Relaxed surfaces of GaAsO4 (P3121)

Miller indices refer to the conventional cell with roughly a = 5.0 Å, c = 11.4 Å. A slab's termination, or an adsorbate's site, needn't be the most stable one. Unless it was free, the lattice is the bulk crystal's, which may come from another functional.

A (01-12) slab (18 As, 18 Ga and 72 O atoms), relaxed in r2SCAN with the first 44 atoms held:
108
Lattice="9.9979 0 0 0 14.3475 0 0 0 24.8685" pbc="T T F"
O 1.246 1.942 9.016
O 6.245 1.942 9.016
O 3.694 9.069 9.171
O 8.692 9.069 9.171
O 1.194 10.931 9.743
O 6.193 10.931 9.743
O 3.745 3.711 9.897
O 8.744 3.711 9.897
O 3.268 12.742 10.647
O 8.267 12.742 10.647
O 0.712 5.408 10.653
O 5.711 5.408 10.653
Ga 1.372 1.434 10.776
Ga 6.371 1.434 10.776
As 3.876 8.613 10.783
As 8.875 8.613 10.783
O 3.093 7.146 11.061
O 8.092 7.146 11.061
O 0.485 14.215 11.137
O 5.484 14.215 11.137
As 4.745 4.133 11.183
As 9.744 4.133 11.183
O 0.485 8.399 11.228
O 5.484 8.399 11.228
Ga 2.255 11.307 11.183
Ga 7.254 11.307 11.183
O 3.093 1.12 11.305
O 8.092 1.12 11.305
Ga 1.372 6.832 11.589
Ga 6.371 6.832 11.589
As 3.876 14.001 11.583
As 8.875 14.001 11.583
O 0.712 2.858 11.713
O 5.711 2.858 11.713
O 3.268 9.872 11.718
O 8.267 9.872 11.718
O 3.745 4.555 12.468
O 8.744 4.555 12.468
O 1.194 11.682 12.623
O 6.193 11.682 12.623
O 3.694 13.544 13.195
O 8.692 13.544 13.195
O 1.246 6.324 13.349
O 6.245 6.324 13.349
O 0.479 7.349 6.583
O 5.478 7.349 6.583
O 2.366 0.297 6.807
O 7.364 0.296 6.807
O 3.113 2.923 7.238
O 8.112 2.923 7.238
O 0.631 10.177 7.227
O 5.63 10.177 7.227
O 2.869 5.898 7.568
O 7.868 5.898 7.568
O 0.474 4.76 7.728
O 5.473 4.76 7.729
As 1.224 6.266 7.68
As 6.223 6.265 7.68
O 2.764 11.813 7.687
O 7.763 11.813 7.687
Ga 3.561 13.45 7.78
Ga 8.559 13.45 7.781
O 0.308 12.882 7.859
O 5.307 12.882 7.859
As 2.551 1.522 7.982
As 7.549 1.522 7.982
Ga 0.084 8.616 7.987
Ga 5.083 8.615 7.987
As 1.179 11.479 8.142
As 6.177 11.478 8.142
Ga 3.737 4.37 8.162
Ga 8.736 4.37 8.162
O 3.724 0.62 8.853
O 8.722 0.62 8.853
O 1.042 7.343 8.993
O 6.041 7.343 8.993
O 1.042 0.923 13.372
O 6.041 0.923 13.372
O 3.723 7.646 13.512
O 8.722 7.646 13.512
Ga 3.737 3.896 14.204
Ga 8.736 3.896 14.204
As 1.179 11.135 14.223
As 6.177 11.135 14.223
As 2.551 6.744 14.384
As 7.549 6.744 14.384
Ga 0.084 13.998 14.379
Ga 5.083 13.998 14.379
O 0.308 9.731 14.507
O 5.307 9.731 14.507
O 0.474 3.506 14.637
O 5.473 3.506 14.637
Ga 3.561 9.164 14.584
Ga 8.559 9.164 14.584
As 1.224 2 14.685
As 6.223 2 14.686
O 2.764 10.8 14.679
O 7.763 10.8 14.679
O 2.869 2.368 14.798
O 7.868 2.368 14.798
O 3.113 5.343 15.128
O 8.112 5.343 15.128
O 0.631 12.436 15.139
O 5.63 12.436 15.139
O 2.365 7.97 15.558
O 7.364 7.97 15.558
O 0.479 0.917 15.783
O 5.478 0.917 15.783

A (01-12) slab with H2O added as an adsorbate (18 As, 18 Ga, 2 H and 73 O atoms), relaxed in r2SCAN with the first 32 atoms held:
111
Lattice="9.9979 0 0 0 14.3475 0 0 0 24.8685" pbc="T T F"
O 0.479 7.349 6.584
O 5.478 7.349 6.584
O 2.366 0.297 6.808
O 7.364 0.296 6.808
O 3.113 2.923 7.239
O 8.112 2.923 7.239
O 0.631 10.177 7.229
O 5.63 10.177 7.229
O 2.869 5.898 7.569
O 7.868 5.898 7.57
O 0.474 4.76 7.73
O 5.473 4.76 7.73
As 1.224 6.266 7.682
As 6.223 6.265 7.682
O 2.764 11.813 7.688
O 7.763 11.813 7.688
Ga 3.561 13.45 7.781
Ga 8.559 13.45 7.782
O 0.308 12.882 7.861
O 5.307 12.882 7.86
As 2.551 1.522 7.983
As 7.549 1.522 7.983
Ga 0.084 8.616 7.988
Ga 5.083 8.615 7.988
As 1.179 11.479 8.144
As 6.177 11.478 8.144
Ga 3.737 4.37 8.163
Ga 8.736 4.37 8.163
O 3.724 0.62 8.854
O 8.722 0.62 8.854
O 1.042 7.343 8.995
O 6.041 7.343 8.995
O 1.266 1.883 9.013
O 6.258 1.879 9.002
O 3.693 9.026 9.124
O 8.686 9.016 9.119
O 1.021 10.976 9.748
O 6.027 10.983 9.749
O 3.52 3.924 9.929
O 8.495 3.929 9.92
Ga 1.206 1.43 10.823
Ga 6.154 1.403 10.801
As 3.761 8.619 10.778
As 8.754 8.625 10.778
O 2.98 12.814 10.79
O 7.999 12.807 10.848
O 0.51 5.495 10.882
O 5.5 5.505 10.929
O 2.966 7.156 11.012
O 7.96 7.163 11.031
O 0.273 14.208 11.123
O 5.281 14.16 11.089
As 9.502 4.21 11.24
Ga 2.023 11.318 11.232
As 4.521 4.193 11.258
O 0.347 8.531 11.329
O 5.35 8.533 11.333
Ga 7 11.318 11.253
O 2.923 1.179 11.444
O 7.853 1.182 11.498
O 0.467 2.898 11.612
O 5.516 2.9 11.613
Ga 1.252 6.962 11.662
Ga 6.254 6.969 11.703
O 3.059 9.873 11.666
O 8.068 9.888 11.66
As 3.709 14.054 11.692
As 8.692 14.09 11.695
O 8.476 4.499 12.545
O 3.485 4.431 12.571
O 0.874 11.522 12.666
O 5.845 11.523 12.659
O 3.636 13.617 13.322
O 1.018 1.115 13.401
O 8.697 13.702 13.366
O 5.755 1.03 13.515
O 1.394 6.598 13.49
O 6.405 6.625 13.53
O 3.88 7.813 13.541
O 8.876 7.863 13.571
Ga 3.756 4 14.337
Ga 8.666 3.986 14.297
As 1.233 11.244 14.289
As 6.192 11.285 14.296
Ga 0.108 14.169 14.423
As 2.732 6.927 14.458
As 7.753 6.946 14.49
O 2.865 10.929 14.514
O 7.84 10.977 14.487
As 1.213 2.171 14.729
O 5.509 3.641 14.684
O 0.448 3.66 14.652
Ga 3.727 9.317 14.663
Ga 8.671 9.368 14.686
Ga 4.838 14.14 14.696
As 6.19 2.091 14.769
O 7.852 2.419 14.815
O 5.411 9.931 14.93
O 2.846 2.512 14.983
O 0.362 10.003 14.997
O 0.975 12.709 15.121
O 3.257 5.521 15.216
O 8.268 5.516 15.215
O 5.832 12.661 15.165
O 2.582 8.15 15.645
O 7.607 8.15 15.697
H 2.523 13.458 15.747
O 0.525 1.058 15.838
O 5.552 1.119 15.996
O 3.368 13.876 16.02
H 3.176 0.308 16.556

A (01-12) slab with NH3 added as an adsorbate (18 As, 18 Ga, 3 H, 1 N and 72 O atoms), relaxed in r2SCAN with the first 32 atoms held:
112
Lattice="9.9979 0 0 0 14.3475 0 0 0 24.8685" pbc="T T F"
O 0.479 7.349 6.584
O 5.478 7.349 6.584
O 2.366 0.297 6.808
O 7.364 0.296 6.808
O 3.113 2.923 7.239
O 8.112 2.923 7.239
O 0.631 10.177 7.229
O 5.63 10.177 7.229
O 2.869 5.898 7.569
O 7.868 5.898 7.57
O 0.474 4.76 7.73
O 5.473 4.76 7.73
As 1.224 6.266 7.682
As 6.223 6.265 7.682
O 2.764 11.813 7.688
O 7.763 11.813 7.688
Ga 3.561 13.45 7.781
Ga 8.559 13.45 7.782
O 0.308 12.882 7.861
O 5.307 12.882 7.86
As 2.551 1.522 7.983
As 7.549 1.522 7.983
Ga 0.084 8.616 7.988
Ga 5.083 8.615 7.988
As 1.179 11.479 8.144
As 6.177 11.478 8.144
Ga 3.737 4.37 8.163
Ga 8.736 4.37 8.163
O 3.724 0.62 8.854
O 8.722 0.62 8.854
O 1.042 7.343 8.995
O 6.041 7.343 8.995
O 1.267 1.882 9.015
O 6.255 1.877 8.998
O 3.695 9.028 9.126
O 8.688 9.021 9.121
O 1.024 10.975 9.748
O 6.027 10.979 9.749
O 3.518 3.909 9.927
O 8.505 3.926 9.919
Ga 1.209 1.42 10.823
Ga 6.147 1.397 10.794
As 3.762 8.622 10.781
As 8.753 8.62 10.777
O 2.982 12.815 10.799
O 7.998 12.8 10.844
O 0.544 5.481 10.867
O 5.491 5.5 10.901
O 2.966 7.159 11.012
O 7.961 7.155 11.014
O 0.266 14.204 11.117
O 5.28 14.158 11.107
As 9.521 4.209 11.231
Ga 2.024 11.321 11.234
As 4.524 4.183 11.252
O 0.343 8.524 11.335
O 5.351 8.529 11.335
Ga 6.999 11.314 11.254
O 2.925 1.176 11.45
O 7.843 1.176 11.498
O 0.465 2.885 11.617
O 5.531 2.9 11.61
Ga 1.254 6.957 11.662
Ga 6.252 6.957 11.678
O 3.063 9.877 11.672
O 8.06 9.877 11.665
As 3.708 14.051 11.712
As 8.686 14.086 11.692
O 8.505 4.527 12.536
O 3.503 4.423 12.576
O 0.866 11.522 12.66
O 5.837 11.522 12.655
O 3.627 13.611 13.34
O 1.022 1.087 13.402
O 8.683 13.701 13.362
O 1.395 6.585 13.49
O 6.387 6.582 13.503
O 3.87 7.816 13.537
O 5.688 1.054 13.556
O 8.857 7.821 13.553
Ga 3.782 3.983 14.339
Ga 8.695 3.982 14.275
As 1.186 11.227 14.288
As 6.182 11.283 14.292
Ga 0.092 14.156 14.433
As 2.735 6.915 14.456
As 7.727 6.911 14.47
O 2.821 10.929 14.547
O 7.826 10.954 14.482
O 0.474 3.65 14.643
As 1.225 2.153 14.721
O 7.887 2.405 14.744
O 5.53 3.641 14.728
Ga 3.698 9.321 14.653
Ga 8.642 9.334 14.654
Ga 4.821 14.151 14.735
As 6.222 2.092 14.795
O 5.378 9.946 14.934
O 2.862 2.489 14.973
O 0.344 9.941 14.951
O 0.86 12.654 15.145
O 3.269 5.508 15.209
O 8.254 5.492 15.209
O 5.841 12.659 15.169
O 2.583 8.133 15.649
O 7.565 8.125 15.665
O 0.53 1.052 15.838
H 2.614 13.385 15.928
O 5.689 1.121 16.056
N 3.456 13.9 16.195
H 3.18 0.451 16.581
H 3.922 13.386 16.938

A (01-12) slab with NH3 added as an adsorbate (18 As, 18 Ga, 3 H, 1 N and 72 O atoms), relaxed in r2SCAN with the first 32 atoms held:
112
Lattice="9.9979 0 0 0 14.3475 0 0 0 24.8685" pbc="T T F"
O 0.479 7.349 6.584
O 5.478 7.349 6.584
O 2.366 0.297 6.808
O 7.364 0.296 6.808
O 3.113 2.923 7.239
O 8.112 2.923 7.239
O 0.631 10.177 7.229
O 5.63 10.177 7.229
O 2.869 5.898 7.569
O 7.868 5.898 7.57
O 0.474 4.76 7.73
O 5.473 4.76 7.73
As 1.224 6.266 7.682
As 6.223 6.265 7.682
O 2.764 11.813 7.688
O 7.763 11.813 7.688
Ga 3.561 13.45 7.781
Ga 8.559 13.45 7.782
O 0.308 12.882 7.861
O 5.307 12.882 7.86
As 2.551 1.522 7.983
As 7.549 1.522 7.983
Ga 0.084 8.616 7.988
Ga 5.083 8.615 7.988
As 1.179 11.479 8.144
As 6.177 11.478 8.144
Ga 3.737 4.37 8.163
Ga 8.736 4.37 8.163
O 3.724 0.62 8.854
O 8.722 0.62 8.854
O 1.042 7.343 8.995
O 6.041 7.343 8.995
O 1.266 1.882 9.013
O 6.253 1.877 8.996
O 3.695 9.029 9.127
O 8.688 9.02 9.121
O 1.024 10.974 9.748
O 6.027 10.98 9.749
O 3.52 3.911 9.928
O 8.5 3.929 9.919
Ga 1.206 1.422 10.822
Ga 6.146 1.396 10.791
As 3.762 8.621 10.781
As 8.752 8.621 10.777
O 2.977 12.816 10.795
O 7.996 12.802 10.849
O 0.54 5.482 10.865
O 5.492 5.501 10.906
O 2.966 7.158 11.01
O 7.96 7.157 11.016
O 0.264 14.206 11.12
O 5.277 14.158 11.106
As 9.517 4.211 11.23
Ga 2.023 11.32 11.235
As 4.525 4.183 11.254
O 0.343 8.524 11.334
O 5.352 8.529 11.336
Ga 6.998 11.314 11.256
O 2.922 1.178 11.445
O 7.839 1.176 11.5
O 0.459 2.886 11.616
O 5.532 2.899 11.609
Ga 1.254 6.957 11.659
Ga 6.253 6.957 11.684
O 3.062 9.875 11.672
O 8.062 9.88 11.664
As 3.703 14.052 11.707
As 8.685 14.088 11.696
O 8.501 4.53 12.536
O 3.505 4.419 12.579
O 0.867 11.52 12.662
O 5.838 11.521 12.659
O 3.625 13.614 13.334
O 1.025 1.095 13.4
O 8.687 13.706 13.366
O 1.394 6.584 13.486
O 6.387 6.586 13.509
O 3.87 7.814 13.538
O 5.687 1.057 13.561
O 8.852 7.832 13.555
Ga 3.785 3.984 14.344
Ga 8.693 3.987 14.275
As 1.189 11.227 14.289
As 6.176 11.283 14.297
Ga 0.102 14.158 14.429
As 2.732 6.913 14.455
As 7.729 6.917 14.475
O 2.824 10.929 14.55
O 7.821 10.959 14.491
O 0.475 3.657 14.637
As 1.224 2.161 14.718
O 7.889 2.409 14.747
O 5.53 3.639 14.74
Ga 3.696 9.318 14.655
Ga 8.64 9.341 14.661
Ga 4.818 14.156 14.731
As 6.225 2.09 14.804
O 5.377 9.941 14.936
O 2.861 2.491 14.98
O 0.343 9.944 14.955
O 0.869 12.657 15.144
O 3.265 5.508 15.21
O 8.258 5.498 15.21
O 5.822 12.657 15.173
O 2.577 8.132 15.646
O 7.568 8.128 15.673
O 0.533 1.058 15.836
H 2.614 13.38 15.901
O 5.696 1.115 16.061
N 3.428 13.937 16.165
H 3.105 0.498 16.485
H 3.892 13.487 16.948

A (01-12) slab (18 As, 18 Ga and 72 O atoms), relaxed in r2SCAN with the first 32 atoms held:
108
Lattice="9.9979 0 0 0 14.3475 0 0 0 24.8685" pbc="T T F"
O 0.479 7.349 6.584
O 5.478 7.349 6.584
O 2.366 0.297 6.808
O 7.364 0.296 6.808
O 3.113 2.923 7.239
O 8.112 2.923 7.239
O 0.631 10.177 7.229
O 5.63 10.177 7.229
O 2.869 5.898 7.569
O 7.868 5.898 7.57
O 0.474 4.76 7.73
O 5.473 4.76 7.73
As 1.224 6.266 7.682
As 6.223 6.265 7.682
O 2.764 11.813 7.688
O 7.763 11.813 7.688
Ga 3.561 13.45 7.781
Ga 8.559 13.45 7.782
O 0.308 12.882 7.861
O 5.307 12.882 7.86
As 2.551 1.522 7.983
As 7.549 1.522 7.983
Ga 0.084 8.616 7.988
Ga 5.083 8.615 7.988
As 1.179 11.479 8.144
As 6.177 11.478 8.144
Ga 3.737 4.37 8.163
Ga 8.736 4.37 8.163
O 3.724 0.62 8.854
O 8.722 0.62 8.854
O 1.042 7.343 8.995
O 6.041 7.343 8.995
O 1.262 1.883 9.006
O 6.261 1.883 9.006
O 3.69 9.021 9.124
O 8.689 9.02 9.124
O 1.028 10.988 9.752
O 6.027 10.988 9.752
O 3.5 3.93 9.924
O 8.498 3.93 9.924
Ga 1.193 1.429 10.814
Ga 6.192 1.429 10.814
As 3.751 8.619 10.78
As 8.75 8.619 10.781
O 3 12.816 10.847
O 7.999 12.817 10.845
O 0.492 5.503 10.913
O 5.489 5.504 10.914
O 2.95 7.159 11.02
O 7.948 7.16 11.022
O 0.293 14.19 11.107
O 5.292 14.19 11.107
Ga 7.012 11.323 11.25
As 4.499 4.202 11.253
As 9.498 4.202 11.253
O 0.341 8.528 11.338
O 5.34 8.53 11.337
Ga 2.012 11.322 11.25
O 2.918 1.203 11.432
O 7.917 1.204 11.432
O 0.48 2.898 11.615
O 5.479 2.899 11.615
Ga 1.245 6.963 11.695
Ga 6.243 6.964 11.697
O 3.059 9.881 11.664
O 8.059 9.882 11.663
As 3.714 14.094 11.689
As 8.713 14.094 11.688
O 3.461 4.454 12.56
O 8.461 4.454 12.56
O 0.87 11.553 12.673
O 5.871 11.554 12.673
O 1.042 1.064 13.406
O 6.04 1.064 13.405
O 3.694 13.73 13.359
O 8.693 13.73 13.358
O 1.381 6.6 13.521
O 6.379 6.6 13.523
O 3.849 7.832 13.548
O 8.847 7.833 13.55
Ga 3.713 3.995 14.323
Ga 8.713 3.996 14.323
As 1.2 11.238 14.302
As 6.2 11.238 14.302
As 2.728 6.93 14.48
As 7.727 6.93 14.482
O 2.846 10.946 14.503
O 7.845 10.946 14.505
Ga 0.12 14.135 14.451
Ga 5.118 14.135 14.452
O 0.489 3.644 14.616
O 5.487 3.643 14.617
As 1.225 2.135 14.728
As 6.224 2.135 14.727
Ga 3.684 9.332 14.677
Ga 8.683 9.332 14.68
O 0.396 9.902 14.922
O 5.395 9.903 14.92
O 2.857 2.489 14.956
O 7.855 2.489 14.955
O 3.266 5.519 15.221
O 8.264 5.518 15.222
O 0.808 12.619 15.177
O 5.807 12.619 15.177
O 2.591 8.14 15.681
O 7.59 8.14 15.684
O 0.468 1.071 15.829
O 5.468 1.071 15.829
